Relaxed surfaces of MnNi2 (C2/m)

Miller indices refer to the conventional cell with roughly a = 8.8 Å, b = 5.1 Å, c = 6.2 Å, beta = 90.0°. A slab's termination, or an adsorbate's site, needn't be the most stable one. Unless it was free, the lattice is the bulk crystal's, which may come from another functional.

A (001) slab with C added as an adsorbate (1 C, 24 Mn and 48 Ni atoms, net moment 67.6 μB), relaxed in r2SCAN with the first 36 atoms held:
73
Lattice="7.5548 4.3792 0 -0.0303 8.7585 0 0 0 24.6404" pbc="T T F"
Mn 2.485 1.44 5.812
Mn 4.993 5.82 5.812
Mn 7.501 10.199 5.812
Ni 1.217 3.631 6.009
Ni 3.761 3.648 5.971
Ni 6.264 3.631 6.009
Ni 2.496 5.829 5.971
Ni 7.543 5.829 5.971
Ni 1.222 8.028 5.971
Ni 3.725 8.01 6.009
Ni 6.269 8.028 5.971
Ni 5.005 10.209 5.971
Ni 1.259 2.184 7.976
Mn 3.77 2.186 7.979
Mn 2.506 4.378 7.989
Ni 5.029 4.387 7.976
Mn 7.553 4.378 7.989
Mn 1.232 6.565 7.979
Ni 3.767 6.563 7.976
Mn 6.279 6.565 7.979
Ni 2.491 8.766 7.976
Mn 5.014 8.757 7.989
Ni 7.537 8.766 7.976
Ni 6.276 10.942 7.976
Ni 1.272 0.737 10.015
Ni 3.78 5.116 10.015
Ni 6.288 9.496 10.015
Mn 0.023 2.939 10.067
Ni 2.519 2.93 10.057
Mn 5.07 2.939 10.067
Ni 1.256 5.109 10.057
Ni 6.303 5.109 10.057
Ni -0.02 7.309 10.057
Mn 2.532 7.318 10.067
Ni 5.027 7.309 10.057
Ni 3.764 9.488 10.057
Ni 0.026 1.47 12.078
Mn 2.519 1.462 12.071
Ni 1.271 3.661 12.126
Ni 3.797 3.671 12.078
Ni 6.317 3.663 12.126
Mn -0.017 5.841 12.081
Ni 2.532 5.849 12.089
Mn 5.028 5.838 12.071
Ni 1.257 8.048 12.089
Ni 3.78 8.042 12.124
Ni 6.303 8.051 12.083
Ni 5.042 10.227 12.083
Mn 0.036 0.032 14.143
Mn 2.553 4.395 14.143
Mn 6.328 6.598 14.147
Mn 3.793 10.971 14.147
Ni 1.283 2.215 14.16
Ni 0.028 4.394 14.18
Ni 5.068 4.392 14.16
Mn 1.28 6.593 14.191
Ni 3.793 6.594 14.165
Ni 2.53 8.773 14.165
Mn 5.055 8.781 14.159
Ni 6.305 10.979 14.18
Ni 1.317 0.773 16.129
Ni 3.833 5.138 16.129
Ni 2.552 2.924 16.161
Ni 1.296 5.052 16.248
Ni 6.314 5.14 16.161
Ni 5.078 7.336 16.167
Ni 3.812 9.519 16.167
Ni 6.315 9.512 16.154
Ni 7.505 11.751 16.248
Mn 0.035 2.924 16.336
Mn 5.063 2.956 16.336
Mn 2.658 7.391 16.304
C 1.205 6.549 17.14

A (001) slab with C added as an adsorbate (1 C, 24 Mn and 48 Ni atoms, net moment 68.4 μB), relaxed in r2SCAN with the first 36 atoms held:
73
Lattice="7.5548 4.3792 0 -0.0303 8.7585 0 0 0 24.6404" pbc="T T F"
Mn 2.485 1.44 5.812
Mn 4.993 5.82 5.812
Mn 7.501 10.199 5.812
Ni 1.217 3.631 6.009
Ni 3.761 3.648 5.971
Ni 6.264 3.631 6.009
Ni 2.496 5.829 5.971
Ni 7.543 5.829 5.971
Ni 1.222 8.028 5.971
Ni 3.725 8.01 6.009
Ni 6.269 8.028 5.971
Ni 5.005 10.209 5.971
Ni 1.259 2.184 7.976
Mn 3.77 2.186 7.979
Mn 2.506 4.378 7.989
Ni 5.029 4.387 7.976
Mn 7.553 4.378 7.989
Mn 1.232 6.565 7.979
Ni 3.767 6.563 7.976
Mn 6.279 6.565 7.979
Ni 2.491 8.766 7.976
Mn 5.014 8.757 7.989
Ni 7.537 8.766 7.976
Ni 6.276 10.942 7.976
Ni 1.272 0.737 10.015
Ni 3.78 5.116 10.015
Ni 6.288 9.496 10.015
Mn 0.023 2.939 10.067
Ni 2.519 2.93 10.057
Mn 5.07 2.939 10.067
Ni 1.256 5.109 10.057
Ni 6.303 5.109 10.057
Ni -0.02 7.309 10.057
Mn 2.532 7.318 10.067
Ni 5.027 7.309 10.057
Ni 3.764 9.488 10.057
Ni 0.022 1.471 12.079
Mn 2.517 1.46 12.072
Ni 1.268 3.663 12.124
Ni 3.795 3.67 12.084
Ni 6.313 3.66 12.122
Mn -0.02 5.843 12.076
Ni 2.533 5.847 12.08
Mn 5.029 5.839 12.076
Ni 1.256 8.047 12.078
Ni 3.778 8.039 12.124
Ni 6.302 8.052 12.08
Ni 5.039 10.229 12.084
Mn 0.036 0.022 14.123
Ni 1.284 2.217 14.159
Mn 3.814 2.212 14.165
Ni 0.016 4.399 14.166
Mn 2.541 4.402 14.152
Ni 5.066 4.392 14.172
Mn 1.281 6.597 14.161
Ni 3.793 6.588 14.166
Mn 6.329 6.594 14.163
Ni 2.531 8.773 14.159
Mn 5.051 8.777 14.152
Ni 6.297 10.974 14.171
Ni 3.801 5.154 16.143
Ni 6.327 9.496 16.143
Ni 1.405 0.818 16.167
Ni 2.572 2.974 16.173
Ni 1.292 5.117 16.172
Ni 6.262 5.167 16.233
Ni 0.008 7.238 16.231
Ni 5.05 7.337 16.173
Ni 3.826 9.514 16.173
Mn 0.059 2.984 16.34
Mn 2.584 7.331 16.34
Mn 5.073 2.942 16.351
C 0.062 8.804 17.027

A (001) slab with C added as an adsorbate (1 C, 24 Mn and 48 Ni atoms, net moment 68 μB), relaxed in r2SCAN with the first 36 atoms held:
73
Lattice="7.5548 4.3792 0 -0.0303 8.7585 0 0 0 24.6404" pbc="T T F"
Mn 2.485 1.44 5.812
Mn 4.993 5.82 5.812
Mn 7.501 10.199 5.812
Ni 1.217 3.631 6.009
Ni 3.761 3.648 5.971
Ni 6.264 3.631 6.009
Ni 2.496 5.829 5.971
Ni 7.543 5.829 5.971
Ni 1.222 8.028 5.971
Ni 3.725 8.01 6.009
Ni 6.269 8.028 5.971
Ni 5.005 10.209 5.971
Ni 1.259 2.184 7.976
Mn 3.77 2.186 7.979
Mn 2.506 4.378 7.989
Ni 5.029 4.387 7.976
Mn 7.553 4.378 7.989
Mn 1.232 6.565 7.979
Ni 3.767 6.563 7.976
Mn 6.279 6.565 7.979
Ni 2.491 8.766 7.976
Mn 5.014 8.757 7.989
Ni 7.537 8.766 7.976
Ni 6.276 10.942 7.976
Ni 1.272 0.737 10.015
Ni 3.78 5.116 10.015
Ni 6.288 9.496 10.015
Mn 0.023 2.939 10.067
Ni 2.519 2.93 10.057
Mn 5.07 2.939 10.067
Ni 1.256 5.109 10.057
Ni 6.303 5.109 10.057
Ni -0.02 7.309 10.057
Mn 2.532 7.318 10.067
Ni 5.027 7.309 10.057
Ni 3.764 9.488 10.057
Ni 0.025 1.47 12.075
Mn 2.524 1.462 12.073
Ni 1.271 3.662 12.126
Ni 3.796 3.668 12.091
Mn -0.018 5.839 12.073
Ni 2.536 5.848 12.081
Mn 5.032 5.839 12.072
Ni 1.26 8.049 12.075
Ni 3.781 8.039 12.125
Ni 6.305 8.051 12.085
Ni 5.039 10.227 12.09
Ni 6.284 12.416 12.118
Mn 2.548 4.404 14.146
Mn -0.004 8.77 14.125
Ni 1.29 2.204 14.159
Ni 0.03 4.389 14.168
Ni 5.067 4.389 14.16
Mn 1.288 6.598 14.153
Ni 3.801 6.594 14.161
Mn 6.339 6.592 14.159
Ni 2.526 8.779 14.158
Mn 5.058 8.777 14.152
Mn 3.78 10.964 14.195
Ni 6.302 10.967 14.162
Ni 3.851 5.165 16.131
Ni 6.37 9.526 16.135
Ni 1.313 5.144 16.158
Ni 6.36 5.133 16.154
Ni 0.035 7.337 16.155
Ni 5.089 7.332 16.165
Ni 1.253 9.497 16.223
Ni 2.596 3.023 16.294
Mn 2.589 7.321 16.34
Ni 3.875 9.504 16.295
Mn 5.125 11.739 16.339
Mn 0.062 2.974 16.351
C 2.559 1.486 17.146

A (001) slab with O added as an adsorbate (24 Mn, 48 Ni and 1 O atoms, net moment 68.8 μB), relaxed in r2SCAN with the first 36 atoms held:
73
Lattice="7.5548 4.3792 0 -0.0303 8.7585 0 0 0 24.6404" pbc="T T F"
Mn 2.485 1.44 5.812
Mn 4.993 5.82 5.812
Mn 7.501 10.199 5.812
Ni 1.217 3.631 6.009
Ni 3.761 3.648 5.971
Ni 6.264 3.631 6.009
Ni 2.496 5.829 5.971
Ni 7.543 5.829 5.971
Ni 1.222 8.028 5.971
Ni 3.725 8.01 6.009
Ni 6.269 8.028 5.971
Ni 5.005 10.209 5.971
Ni 1.259 2.184 7.976
Mn 3.77 2.186 7.979
Mn 2.506 4.378 7.989
Ni 5.029 4.387 7.976
Mn 7.553 4.378 7.989
Mn 1.232 6.565 7.979
Ni 3.767 6.563 7.976
Mn 6.279 6.565 7.979
Ni 2.491 8.766 7.976
Mn 5.014 8.757 7.989
Ni 7.537 8.766 7.976
Ni 6.276 10.942 7.976
Ni 1.272 0.737 10.015
Ni 3.78 5.116 10.015
Ni 6.288 9.496 10.015
Mn 0.023 2.939 10.067
Ni 2.519 2.93 10.057
Mn 5.07 2.939 10.067
Ni 1.256 5.109 10.057
Ni 6.303 5.109 10.057
Ni -0.02 7.309 10.057
Mn 2.532 7.318 10.067
Ni 5.027 7.309 10.057
Ni 3.764 9.488 10.057
Ni 0.025 1.467 12.087
Ni 1.269 3.656 12.128
Ni 3.798 3.67 12.076
Mn -0.018 5.836 12.072
Ni 2.534 5.847 12.074
Mn 5.031 5.838 12.074
Ni 1.258 8.048 12.084
Ni 3.778 8.042 12.118
Ni 6.304 8.048 12.081
Mn 2.488 10.214 12.076
Ni 5.04 10.228 12.075
Ni 6.29 12.421 12.126
Mn 3.827 2.218 14.143
Mn 2.555 4.402 14.137
Mn 1.288 6.586 14.147
Ni 3.795 6.596 14.149
Mn 5.052 8.782 14.137
Ni 1.296 2.211 14.177
Ni 0.025 4.379 14.174
Ni 5.087 4.395 14.179
Mn 6.331 6.59 14.17
Mn 0.014 8.773 14.153
Ni 2.526 8.773 14.18
Ni 6.304 10.968 14.153
Ni 2.585 2.972 16.142
Ni 3.837 5.153 16.119
Ni 0.019 7.272 16.15
Ni 5.043 7.354 16.148
Ni 6.332 9.523 16.123
Ni 1.298 5.128 16.151
Ni 6.327 5.124 16.241
Ni 1.321 9.511 16.21
Ni 3.801 9.518 16.152
Mn 2.573 7.327 16.317
Mn 5.077 11.71 16.309
Mn 0.058 2.995 16.375
O 0.073 1.417 17.355

A (001) slab with O added as an adsorbate (24 Mn, 48 Ni and 1 O atoms, net moment 68.7 μB), relaxed in r2SCAN with the first 36 atoms held:
73
Lattice="7.5548 4.3792 0 -0.0303 8.7585 0 0 0 24.6404" pbc="T T F"
Mn 2.485 1.44 5.812
Mn 4.993 5.82 5.812
Mn 7.501 10.199 5.812
Ni 1.217 3.631 6.009
Ni 3.761 3.648 5.971
Ni 6.264 3.631 6.009
Ni 2.496 5.829 5.971
Ni 7.543 5.829 5.971
Ni 1.222 8.028 5.971
Ni 3.725 8.01 6.009
Ni 6.269 8.028 5.971
Ni 5.005 10.209 5.971
Ni 1.259 2.184 7.976
Mn 3.77 2.186 7.979
Mn 2.506 4.378 7.989
Ni 5.029 4.387 7.976
Mn 7.553 4.378 7.989
Mn 1.232 6.565 7.979
Ni 3.767 6.563 7.976
Mn 6.279 6.565 7.979
Ni 2.491 8.766 7.976
Mn 5.014 8.757 7.989
Ni 7.537 8.766 7.976
Ni 6.276 10.942 7.976
Ni 1.272 0.737 10.015
Ni 3.78 5.116 10.015
Ni 6.288 9.496 10.015
Mn 0.023 2.939 10.067
Ni 2.519 2.93 10.057
Mn 5.07 2.939 10.067
Ni 1.256 5.109 10.057
Ni 6.303 5.109 10.057
Ni -0.02 7.309 10.057
Mn 2.532 7.318 10.067
Ni 5.027 7.309 10.057
Ni 3.764 9.488 10.057
Ni 0.025 1.468 12.081
Ni 1.273 3.663 12.122
Ni 3.794 3.672 12.081
Ni 6.32 3.663 12.122
Ni 2.533 5.848 12.086
Mn 5.026 5.84 12.069
Ni 1.256 8.05 12.086
Ni 3.778 8.04 12.119
Ni 6.305 8.051 12.081
Mn 2.489 10.217 12.069
Ni 5.043 10.229 12.081
Mn 7.534 10.218 12.079
Ni 1.283 2.213 14.146
Ni 5.066 4.393 14.146
Mn 6.327 6.595 14.147
Mn 5.053 8.78 14.14
Mn 3.79 10.971 14.147
Ni 0.036 4.389 14.182
Mn 2.54 4.401 14.153
Mn 1.276 6.591 14.173
Ni 3.788 6.601 14.168
Mn 0.004 8.775 14.153
Ni 2.534 8.765 14.168
Ni 6.304 10.988 14.182
Ni 1.336 0.794 16.113
Ni 2.555 2.957 16.142
Ni 3.861 5.144 16.113
Ni 6.344 5.127 16.142
Ni 6.305 9.505 16.124
Ni 5.076 7.336 16.158
Ni 3.811 9.518 16.158
Mn 0.053 2.947 16.317
Mn 5.092 2.961 16.317
Ni 1.291 5.113 16.269
Ni 0.001 7.338 16.269
Mn 2.636 7.379 16.384
O 1.28 6.593 17.363

A (001) slab with O added as an adsorbate (24 Mn, 48 Ni and 1 O atoms, net moment 68.8 μB), relaxed in r2SCAN with the first 36 atoms held:
73
Lattice="7.5548 4.3792 0 -0.0303 8.7585 0 0 0 24.6404" pbc="T T F"
Mn 2.485 1.44 5.812
Mn 4.993 5.82 5.812
Mn 7.501 10.199 5.812
Ni 1.217 3.631 6.009
Ni 3.761 3.648 5.971
Ni 6.264 3.631 6.009
Ni 2.496 5.829 5.971
Ni 7.543 5.829 5.971
Ni 1.222 8.028 5.971
Ni 3.725 8.01 6.009
Ni 6.269 8.028 5.971
Ni 5.005 10.209 5.971
Ni 1.259 2.184 7.976
Mn 3.77 2.186 7.979
Mn 2.506 4.378 7.989
Ni 5.029 4.387 7.976
Mn 7.553 4.378 7.989
Mn 1.232 6.565 7.979
Ni 3.767 6.563 7.976
Mn 6.279 6.565 7.979
Ni 2.491 8.766 7.976
Mn 5.014 8.757 7.989
Ni 7.537 8.766 7.976
Ni 6.276 10.942 7.976
Ni 1.272 0.737 10.015
Ni 3.78 5.116 10.015
Ni 6.288 9.496 10.015
Mn 0.023 2.939 10.067
Ni 2.519 2.93 10.057
Mn 5.07 2.939 10.067
Ni 1.256 5.109 10.057
Ni 6.303 5.109 10.057
Ni -0.02 7.309 10.057
Mn 2.532 7.318 10.067
Ni 5.027 7.309 10.057
Ni 3.764 9.488 10.057
Ni 0.025 1.47 12.081
Ni 1.27 3.662 12.126
Ni 3.793 3.668 12.087
Ni 6.319 3.664 12.12
Ni 2.533 5.846 12.079
Mn 5.029 5.841 12.071
Ni 3.777 8.042 12.122
Ni 6.302 8.049 12.081
Ni 1.255 8.05 12.079
Mn 2.494 10.218 12.077
Ni 5.037 10.231 12.087
Mn 7.532 10.218 12.069
Ni 1.288 2.206 14.149
Mn 1.28 6.587 14.139
Mn 0.011 8.778 14.15
Mn 5.052 8.778 14.142
Mn 3.804 2.223 14.189
Ni 0.018 4.388 14.164
Mn 2.544 4.395 14.152
Ni 5.072 4.39 14.151
Ni 3.791 6.594 14.152
Mn 6.335 6.593 14.165
Ni 2.516 8.765 14.172
Ni 6.296 10.974 14.153
Ni 3.83 5.145 16.105
Ni 1.28 5.167 16.146
Ni 0.017 7.334 16.144
Ni 6.331 9.535 16.121
Ni 6.31 5.123 16.15
Ni 5.061 7.332 16.156
Ni 1.3 9.496 16.206
Ni 3.84 9.489 16.153
Ni 2.586 2.975 16.265
Mn 2.575 7.329 16.312
Mn 5.089 11.718 16.322
Mn -0.002 3.014 16.382
O 1.336 2.171 17.348

A (001) slab (24 Mn and 48 Ni atoms, net moment 69.7 μB), relaxed in r2SCAN with the first 36 atoms held:
72
Lattice="7.5548 4.3792 0 -0.0303 8.7585 0 0 0 24.6404" pbc="T T F"
Mn 2.485 1.44 5.812
Mn 4.993 5.82 5.812
Mn 7.501 10.199 5.812
Ni 1.217 3.631 6.009
Ni 3.761 3.648 5.971
Ni 6.264 3.631 6.009
Ni 2.496 5.829 5.971
Ni 7.543 5.829 5.971
Ni 1.222 8.028 5.971
Ni 3.725 8.01 6.009
Ni 6.269 8.028 5.971
Ni 5.005 10.209 5.971
Ni 1.259 2.184 7.976
Mn 3.77 2.186 7.979
Mn 2.506 4.378 7.989
Ni 5.029 4.387 7.976
Mn 7.553 4.378 7.989
Mn 1.232 6.565 7.979
Ni 3.767 6.563 7.976
Mn 6.279 6.565 7.979
Ni 2.491 8.766 7.976
Mn 5.014 8.757 7.989
Ni 7.537 8.766 7.976
Ni 6.276 10.942 7.976
Ni 1.272 0.737 10.015
Ni 3.78 5.116 10.015
Ni 6.288 9.496 10.015
Mn 0.023 2.939 10.067
Ni 2.519 2.93 10.057
Mn 5.07 2.939 10.067
Ni 1.256 5.109 10.057
Ni 6.303 5.109 10.057
Ni -0.02 7.309 10.057
Mn 2.532 7.318 10.067
Ni 5.027 7.309 10.057
Ni 3.764 9.488 10.057
Ni 0.024 1.469 12.084
Mn 2.519 1.46 12.074
Ni 1.271 3.661 12.125
Ni 3.795 3.669 12.083
Ni 6.319 3.662 12.126
Mn -0.019 5.839 12.073
Ni 2.532 5.848 12.083
Mn 5.028 5.839 12.074
Ni 1.256 8.049 12.084
Ni 3.779 8.041 12.125
Ni 6.303 8.048 12.083
Ni 5.04 10.227 12.083
Mn 2.546 4.4 14.149
Mn 5.053 8.779 14.149
Ni 1.284 2.216 14.166
Mn 3.819 2.213 14.161
Ni 0.023 4.39 14.165
Ni 5.07 4.391 14.165
Mn 1.28 6.592 14.16
Ni 3.792 6.595 14.164
Mn 6.328 6.592 14.163
Mn 0.007 8.779 14.153
Ni 2.531 8.77 14.165
Ni 6.3 10.975 14.164
Ni 3.834 5.147 16.13
Ni 1.298 9.526 16.134
Ni 6.342 9.525 16.13
Ni 2.557 2.949 16.168
Ni 1.29 5.13 16.168
Ni 6.335 5.129 16.175
Ni 0.016 7.323 16.17
Ni 5.062 7.328 16.169
Ni 3.798 9.509 16.169
Mn 0.058 2.959 16.337
Mn 2.566 7.337 16.333
Mn 5.075 11.716 16.333
